Relaxed structures: amorphous La49Hf23Zr16Sc12 oxide

A learned potential made each cell by melting and quenching, and DFT then relaxed it at 0 K.

A cell of the glass, with its volume free (Hf9La18O63Sc4Zr6), relaxed in r2SCAN+rVV10:
100
Lattice="11.3306 0 0 0 11.3306 0 0 0 11.3306" pbc="T T T"
O 10.987 3.422 0.079
Sc 7.187 3.64 0.074
La 4.762 1.231 0.168
O 1.993 5.234 0.265
O 6.13 5.421 0.258
Hf 4.111 5.273 0.361
Hf 9.836 5.174 0.627
Zr 1.505 3.42 1.04
O 9.009 10.839 1.075
O 6.576 11.131 1.264
O 3.661 3.465 1.358
O 6.299 2.453 1.532
O 8.887 6.734 1.493
O 0.761 7.805 1.531
O 0.475 10.954 1.569
O 8.458 4.074 1.724
Hf 7.982 1.255 1.767
O 4.473 8.801 1.928
La 9.971 8.851 1.955
O 0.001 4.875 2.133
O 3.92 0.621 2.225
O 10.065 1.709 2.182
La 2.502 10.055 2.224
O 4.399 6.128 2.323
O 1.645 2.198 2.665
La 6.805 5.716 2.735
Hf 0.179 0.751 3.261
Zr 3.807 2.349 3.296
Zr 0.723 6.25 3.498
La 5.974 10.434 3.465
La 9.662 3.515 3.64
Hf 4.193 7.61 3.716
O 7.932 1.254 3.857
O 2.114 7.735 3.903
O 6.247 7.707 3.94
O 10.285 10.541 3.885
O 10.683 7.612 4.032
O 5.053 3.865 4.094
O 2.129 4.908 4.319
O 3.988 9.626 4.276
O 1.608 11.007 4.329
O 5.01 1.079 4.522
O 7.888 4.65 4.668
O 11.15 2.001 4.933
O 10.99 5.011 4.868
O 2.898 2.595 5.164
O 7.588 9.976 5.182
La 0.51 9.188 5.315
Sc 8.978 11.31 5.26
Hf 3.796 4.638 5.499
La 6.611 2.546 5.577
O 4.276 6.583 5.565
Zr 1.018 3.593 5.741
La 3.414 11.267 5.889
La 7.024 8.097 6.352
O 8.999 1.483 6.648
La 9.136 5.245 6.638
O 5.071 9.261 6.731
O 10.43 10.538 6.678
O 4.896 3.758 6.987
O 2.329 4.614 7.057
O 2.149 9.373 7.142
O 6.159 0.846 7.247
O 10.898 3.977 7.199
O 1.377 2.028 7.287
Zr 10.93 1.11 7.485
O 7.518 3.907 7.605
O 9.093 7.309 7.681
La 3.661 7.516 7.725
O 6.012 6.578 8.2
Zr 5.641 10.514 8.26
O 3.652 0.294 8.378
La 3.329 2.664 8.486
O 7.287 9.337 8.548
Sc 5.831 4.6 8.553
La 7.87 1.789 8.804
La 10.289 9.198 8.762
O 0.512 11.179 9.017
O 10.341 2.181 9.053
O 4.256 9.112 9.225
Sc 2.315 10.244 9.163
La 0.367 4.084 9.289
O 9.119 11.123 9.575
O 4.006 4.775 9.66
O 1.268 8.464 9.669
O 5.971 2.958 9.887
La 7.691 7.037 9.948
O 6.235 0.055 10.03
O 8.581 4.83 10.381
O 11.041 6.131 10.496
O 1.984 2.478 10.589
O 9.198 8.708 10.751
Hf 7.767 10.275 10.871
La 10.697 0.935 11.078
Hf 1.337 7.127 11.133
O 3.47 7.207 11.092
O 8.368 1.907 11.214
O 6.525 8.641 11.192
Hf 4.563 8.859 11.249
O 3.266 10.423 11.224

A cell of the glass, with its volume free (Hf8La19O64Sc5Zr6), relaxed in r2SCAN+rVV10:
102
Lattice="11.4709 0 0 0 11.4709 0 0 0 11.4709" pbc="T T T"
Zr 0.234 0.201 -0.001
Hf 10.798 3.446 0.11
O 5.667 6.456 0.225
Hf 2.605 2.633 0.629
O 9.67 10.67 0.695
O 3.261 8.344 0.81
O 4.365 1.74 0.974
La 1.899 6.391 1.023
O 10.445 1.615 1.074
O 0.651 9.951 1.08
O 3.655 4.465 1.181
O 9.499 4.416 1.281
O 1.703 1.009 1.471
O 7.378 1.553 1.48
O 1.001 3.755 1.457
La 5.719 8.392 1.624
O 4.666 10.454 1.597
Hf 10.46 8.902 1.657
La 7.062 4.024 1.981
Hf 8.845 0.316 2.138
O 8.687 7.835 2.433
O 0.134 7.472 2.528
La 2.5 10.373 2.501
O 7.315 10.578 2.851
La 5.496 0.746 2.952
La 9.899 5.875 3.022
La 0.353 2.204 3.168
O 5.715 5.772 3.166
Zr 3.828 4.559 3.341
O 2.38 5.948 3.254
O 9.813 10.047 3.273
O 5.427 3.096 3.443
O 9.587 1.222 3.718
O 2.499 3.065 4.026
Hf 8.029 8.984 4.006
O 8.619 4.117 4.12
O 2.755 8.848 4.131
O 1.096 0.155 4.172
O 6.08 8.389 4.189
O 3.875 0.049 4.492
La 1.252 7.414 4.921
O 11.012 5.567 5.087
Sc 8.965 2.406 5.246
Zr 5.962 6.401 5.177
O 8.308 7.119 5.163
O 4.25 5.083 5.285
La 10.571 11.008 5.331
O 7.006 1.569 5.405
O 11.202 2.525 5.464
Hf 2.377 0.687 5.676
La 4.329 9.405 5.786
O 8.448 9.775 5.798
Sc 9.046 5.221 5.934
La 5.325 3.115 5.983
La 1.421 4.048 6.029
O 11.021 8.775 6.085
O 6.883 4.985 6.291
O 3.185 2.241 6.654
O 4.981 7.297 6.691
O 9.181 0.792 6.793
O 2.462 8.15 6.897
O 0.721 0.352 7.038
O 9.07 3.497 6.987
Zr 9.093 8.201 7.007
O 5.929 10.658 7.098
O 3.039 10.921 7.108
Hf 7.223 0.65 7.236
O 9.309 6.25 7.607
O 2.154 5.541 7.757
O 6.279 2.224 8.104
O 1.147 3.103 8.136
La 0.921 9.626 8.09
La 10.647 1.945 8.231
Zr 3.49 7.006 8.277
O 7.57 8.55 8.414
O 10.309 8.609 8.62
La 2.799 1.187 8.83
La 7.582 4.288 8.763
O 5.418 5.667 9.047
Sc 6.008 9.951 8.96
O 7.425 11.465 9.246
O 4.702 8.43 9.342
Sc 1.854 4.442 9.432
O 2.158 8.269 9.532
O 10.753 11.427 9.7
La 10.249 6.451 9.781
O 9.704 3.466 9.898
O 4.564 11.131 9.882
Sc 6.536 7.273 9.962
O 8.074 6.087 10.117
La 8.968 9.829 10.12
O 3.427 3.185 10.201
O 3.05 5.908 10.25
O 1.907 10.914 10.244
Zr 3.338 9.472 10.61
O 0.978 2.158 10.699
O 0.436 5.082 10.738
La 6.014 1.35 10.843
Hf 4.743 4.92 10.829
O 6.344 3.644 11.019
O 6.745 9.074 10.987
O 10.12 8.036 11.396

A cell of the glass, with its volume free (Hf9La18O63Sc4Zr6), relaxed in r2SCAN+rVV10:
100
Lattice="11.4033 0 0 0 11.4033 0 0 0 11.4033" pbc="T T T"
La 11.158 6.591 0.017
Hf 10.603 2.375 0.144
O 10.255 4.323 0.09
O 10.696 8.952 0.098
O 10.844 0.167 0.172
O 2.583 0.614 0.422
O 8.847 6.764 0.41
La 3.615 9.723 0.542
Hf 7.199 1.133 0.556
O 6.363 3.013 0.624
O 2.313 7.501 0.798
La 7.985 4.651 1.06
La 4.239 6.058 1.184
O 8.917 2.129 1.261
O 0.625 2.519 1.463
La 7.447 8.459 1.693
O 6.681 10.954 1.657
O 5.079 8.229 1.824
Zr 10.941 10.1 1.803
O 1.616 9.783 1.866
O 3.083 3.965 2.061
O 0.631 5.984 2.276
O 4.612 1.488 2.5
O 9.06 10.036 2.51
La 2.264 0.787 2.634
O 6.358 5.323 2.729
Zr 1.605 7.839 2.663
Hf 1.14 4.055 2.781
O 3.99 10.472 3.103
O 11.101 8.396 3.187
O 10.388 4.049 3.295
O 3.362 6.864 3.3
Hf 5.834 0.102 3.397
O 0.019 11.388 3.39
La 9.907 1.802 3.595
La 5.225 3.448 3.606
O 8.461 7.294 3.644
Hf 4.402 8.622 3.734
O 7.074 1.682 3.805
O 6.381 9.423 3.925
O 1.116 2.36 4.054
La 10.449 6.143 4.296
Sc 8.972 9.19 4.356
O 2.376 8.78 4.525
O 1.491 4.795 4.673
La 6.853 6.253 5.106
O 4.693 5.129 5.265
O 8.171 10.713 5.397
O 5.453 0.002 5.483
O 3.626 2.416 5.511
O 5.059 7.96 5.537
La 0.928 10.348 5.546
Hf 1.735 3.081 5.848
La 2.835 6.444 5.798
O 10.427 9.319 5.795
O 9.893 1.478 5.878
O 6.835 3.793 5.911
Hf 6.312 9.598 6.092
O 7.903 8.324 6.188
La 7.386 1.443 6.278
O 9.065 5.457 6.253
O 0.285 6.697 6.288
Sc 4.9 3.832 6.843
O 1.242 1.328 6.886
O 2.851 4.278 7.18
La 3.809 0.732 7.288
O 0.115 3.821 7.254
Zr 9.165 9.802 7.28
Sc 7.869 4.455 7.642
Zr 10.697 5.709 7.632
O 1.815 9.806 7.634
O 4.791 9.811 7.552
Zr 10.561 1.901 7.698
O 5.495 2.044 7.659
O 7.323 10.639 7.711
O 8.77 2.731 8.029
O 3.528 6.91 8.036
O 5.957 5.02 8.13
O 10.297 11.241 8.393
Hf 3.343 8.871 8.486
O 6.482 7.725 8.738
O 8.951 5.732 8.898
O 9.394 8.633 8.889
La 1.899 4.119 9.229
O 2.894 1.979 9.323
O 0.444 5.969 9.278
Hf 5.046 6.342 9.376
La 6.172 10.282 9.638
O 0.035 2.284 9.675
O 3.38 10.477 9.728
La 1.376 0.262 9.801
Zr 8.021 7.273 9.897
O 4.3 8.135 10.244
O 3.827 4.951 10.415
Sc 9.571 10.261 10.352
O 8.184 0.334 10.465
O 5.487 0.647 10.923
O 7.801 9.132 10.876
O 6.401 6.191 10.971
La 4.138 2.402 11.371

A cell of the glass, with its volume free (Hf8La19O64Sc5Zr6), relaxed in r2SCAN+rVV10:
102
Lattice="11.3742 0 0 0 11.3742 0 0 0 11.3742" pbc="T T T"
Hf 4.257 9.283 0.05
La 7.532 9.722 0.074
O 0.298 6.812 0.219
O 8.613 7.668 0.52
O 10.277 10.449 0.492
O 4.679 5.474 0.71
O 8.389 4.628 0.808
La 3.913 3.242 1.026
La 11.155 3.398 1.269
La 2.372 6.47 1.258
O 5.528 9.872 1.504
La 6.774 6.423 1.698
La 10.528 8.248 1.743
O 3.061 8.785 1.693
O 0.501 1.146 1.828
O 9.145 1.931 1.805
O 6.252 3.045 1.881
O 1.849 4.114 2.234
La 6.295 0.669 2.31
Hf 10.097 0.19 2.397
O 8.297 10.54 2.432
O 4.011 1.552 2.635
Sc 8.108 3.536 2.595
O 1.125 6.581 3.206
O 8.882 7.431 3.185
Zr 4.35 9.194 3.262
O 9.83 4.348 3.388
O 5.842 7.788 3.445
O 11.083 9.945 3.411
O 7.226 5.092 3.72
La 1.986 1.036 3.771
O 3.997 5.173 3.895
O 5.759 10.442 4.072
O 10.557 1.201 4.187
Zr 2.04 4.804 4.188
La 5.287 3.279 4.427
La 7.655 9.161 4.371
Hf 8.94 5.958 4.498
O 3.416 7.93 4.507
O 3.224 10.563 4.546
O 7.9 2.468 4.648
La 1.228 8.29 4.848
O 2.876 2.903 4.938
Sc 9.888 2.98 4.98
O 0.457 3.768 5.169
O 5.814 1.174 5.326
O 10.596 6.931 5.52
La 4.982 6.751 5.58
O 7.772 7.022 5.801
O 1.805 5.995 5.913
O 8.572 10.825 5.851
Sc 10.429 0.244 5.97
Hf 4.807 10.88 5.966
O 1.175 0.651 6.143
O 9.431 4.657 6.158
O 5.739 8.992 6.23
Hf 7.473 1.197 6.472
O 5.579 4.544 6.48
Hf 0.048 5.272 6.577
O 9.537 1.849 6.835
Sc 2.146 2.444 6.841
O 1.139 8.837 7.141
O 4.109 1.772 7.192
La 9.774 8.313 7.353
O 6.312 11.093 7.455
La 7.559 5.272 7.608
O 3.535 10.481 7.556
O 10.734 10.631 7.695
O 0.452 3.561 7.818
Hf 1.581 10.809 7.775
O 2.967 4.011 7.92
O 6.789 2.382 8.009
Zr 4.882 3.433 8.094
Zr 6.42 8.864 8.201
O 10.945 6.271 8.252
O 5.142 7.264 8.291
O 7.923 7.43 8.543
Sc 10.196 2.765 8.744
O 1.861 1.339 8.762
O 8.756 4.044 9.229
O 8.308 10.054 9.188
La 4.871 0.504 9.273
La 1.285 7.69 9.262
O 5.951 4.873 9.395
Zr 1.709 3.738 9.592
O 10.444 8.436 9.586
O 1.071 10.115 9.638
Zr 10.184 10.513 9.702
O 5.58 9.717 9.823
O 10.408 1.201 9.934
O 4.688 2.721 10.1
Hf 4.707 6.323 10.147
O 2.716 5.361 10.213
O 11.195 4.066 10.358
La 9.628 6.111 10.4
O 3.229 7.807 10.534
La 7.192 2.97 10.745
La 1.393 0.476 11.116
O 3.534 11.082 11.061
O 5.789 7.663 11.233
O 6.703 0.747 11.3
O 1.897 2.707 11.292

A cell of the glass, with its volume free (Hf9La18O63Sc4Zr6), relaxed in r2SCAN+rVV10:
100
Lattice="11.439 0 0 0 11.439 0 0 0 11.439" pbc="T T T"
O 1.764 2.737 0.007
O 8.414 3.275 0.131
Zr 3.3 6.443 0.084
O 1.542 7.434 0.073
O 8.374 0.405 0.191
Hf 1.005 0.943 0.326
La 7.519 5.401 0.563
O 4.168 8.308 0.617
La 7.451 9.913 0.848
O 5.207 1.345 0.959
La 3.873 3.392 0.958
O 2.802 0.101 1.151
Hf 0.093 6.217 1.358
O 1.892 5.271 1.461
O 10.96 8.187 1.492
La 2.046 9.32 1.583
La 9.326 1.801 1.714
O 4.406 5.796 1.662
O 10 5.049 1.969
O 0.188 1.393 2.104
O 8.774 9.381 2.689
O 7.413 6.009 2.838
La 5.536 7.547 2.787
O 6.045 9.93 2.85
La 4.828 0.5 3.124
O 7.621 0.631 3.24
O 8.257 3.188 3.178
O 3.327 3.779 3.204
O 0.795 6.792 3.242
O 3.208 7.917 3.199
Hf 2.838 5.821 3.313
Zr 10.579 8.598 3.512
O 0.709 9.812 3.464
La 1.051 2.721 3.779
Hf 8.917 5.014 3.795
Hf 7.717 10.251 4.238
O 9.696 6.809 4.439
O 4.621 6.102 4.514
O 10.791 4.291 4.574
O 5.684 2.144 4.719
Zr 7.611 2.107 4.779
O 3.405 10.986 4.775
O 2.011 5.16 5.082
Sc 0.203 6.073 5.087
O 9.425 9.482 5.06
O 2.737 2.223 5.237
La 2.283 8.959 5.218
O 11.088 1.531 5.359
O 6.481 9.301 5.51
La 4.265 3.96 5.6
O 8.02 4.021 5.611
O 0.123 8.199 5.557
O 8.055 0.323 5.776
Sc 9.656 7.762 6.38
La 10.581 11.012 6.424
Zr 2.963 0.672 6.481
La 5.437 7.409 6.575
La 11.332 3.341 6.866
O 3.13 7.539 6.916
O 11.17 6.006 7.042
O 8.112 6.605 7.069
O 1.73 10.518 7.055
O 4.644 0.509 7.437
O 5.751 5.339 7.406
Hf 7.795 4.625 7.64
La 6.653 10.861 7.558
O 1.659 1.866 7.661
O 9.207 9.174 7.689
O 3.427 4.022 7.919
O 9.44 3.481 8.097
La 1.682 6.433 8.312
O 6.508 3.28 8.53
O 6.144 8.699 8.478
O 11.111 11.237 8.648
O 8.201 0.532 8.915
O 0.767 4.13 8.991
O 0.694 8.458 9.082
Hf 1.479 10.323 9.084
Zr 4.936 4.562 9.174
La 8.234 7.734 9.242
Zr 2.327 2.792 9.339
O 8.143 5.404 9.556
O 4.375 6.793 9.706
O 2.131 0.688 9.95
O 3.325 9.818 9.86
O 4.271 2.256 10.015
Hf 9.677 11.369 10.034
La 10.205 4.068 10.188
Hf 5.016 8.734 10.206
O 3.145 4.722 10.409
La 6.771 1.954 10.462
O 5.764 10.669 10.536
O 9.336 9.43 10.62
Sc 4.007 0.305 10.841
O 10.671 1.533 10.881
O 10.537 6.4 10.931
Sc 11.124 8.427 10.859
O 5.775 4.265 11.091
O 0.534 10.356 11.145
O 6.766 7.877 11.228

A cell of the glass, with its volume free (Hf8La17O61Sc5Zr6), relaxed in r2SCAN+rVV10:
97
Lattice="11.233 0 0 0 11.233 0 0 0 11.233" pbc="T T T"
O 8.164 1.19 0.334
Zr 10.334 5.69 0.272
O 3.928 6.477 0.309
O 2.457 1.329 0.49
O 10.773 1.489 0.744
O 9.129 7.22 0.75
O 8.72 4.172 0.778
O 1.582 9.022 0.913
O 7.832 9.853 0.947
Hf 4.344 4.622 1.042
O 4.826 9.357 0.952
Hf 9.564 11.055 1.023
O 6.239 5.581 1.303
Sc 7.302 7.197 1.645
O 5.232 0.713 1.69
La 1.392 2.94 1.821
La 2.907 10.744 1.757
O 0.024 5.192 1.971
La 1.634 7.139 2.317
Zr 6.269 10.258 2.313
Sc 7.339 4.259 2.374
O 2.84 4.873 2.434
O 5.316 3.668 2.78
O 9.928 10.662 2.937
O 8.289 5.94 3.076
O 6.818 8.432 3.141
O 2.433 1.364 3.486
O 1.812 9.559 3.577
O 4.551 10.3 3.621
O 7.065 0.285 3.741
O 11.137 2.629 3.826
O 10.963 7.621 3.914
La 4.922 1.499 4.032
O 3.361 7.387 4.01
O 8.079 3.448 4.095
La 10.429 4.817 4.167
Sc 11.177 9.674 4.196
La 4.019 5.149 4.349
La 9.045 1.236 4.528
La 8.345 7.649 4.654
Zr 3.49 9.158 4.849
O 1.392 5.411 4.963
Zr 1.293 1.707 5.188
O 6.173 5.861 5.176
O 11.138 0.202 5.303
O 3.056 2.999 5.508
Zr 7.076 4.144 5.883
O 5.651 2.861 6.034
O 9.99 8.921 6.068
La 0.796 7.357 6.216
O 1.92 9.344 6.238
O 4.544 0.224 6.298
O 9.647 6.147 6.343
O 0.351 3.254 6.438
O 4.702 8.587 6.474
O 8.699 3.084 6.629
O 8.601 0.295 6.694
Hf 2.02 4.364 6.674
O 3.646 5.788 6.672
O 7.335 7.885 6.825
O 1.913 1.021 7.071
Zr 5.452 6.728 7.05
Sc 3.988 1.957 7.219
La 6.545 10.196 7.302
O 6.839 5.162 7.621
La 10.86 10.713 7.588
Hf 9.19 7.771 7.782
O 0.96 5.634 7.87
La 10.123 4.493 8.038
Hf 8.325 1.742 8.071
La 3.202 10.184 8.092
O 2.876 3.527 8.287
O 11.1 8.36 8.42
O 6.61 0.996 8.578
O 8.488 9.378 8.746
O 5.017 6.629 9.03
O 3.817 1.088 9.06
O 10.058 1.458 9.061
O 5.272 9.671 9.241
O 9.119 6.449 9.33
O 8.258 3.365 9.375
O 1.247 10.635 9.402
La 2.633 5.709 9.638
La 1.686 1.89 9.681
O 2.795 8.292 9.651
La 6.858 5.263 9.994
O 10.926 3.999 10.347
Hf 0.877 8.822 10.307
Hf 4.777 8.206 10.548
Sc 8.49 8.654 10.64
La 5.53 1.27 10.671
Hf 9.428 2.611 10.905
O 5.458 3.574 10.887
O 0.672 6.783 10.891
O 6.733 7.631 10.881
O 10.276 9.713 10.988
O 2.698 3.979 11.181
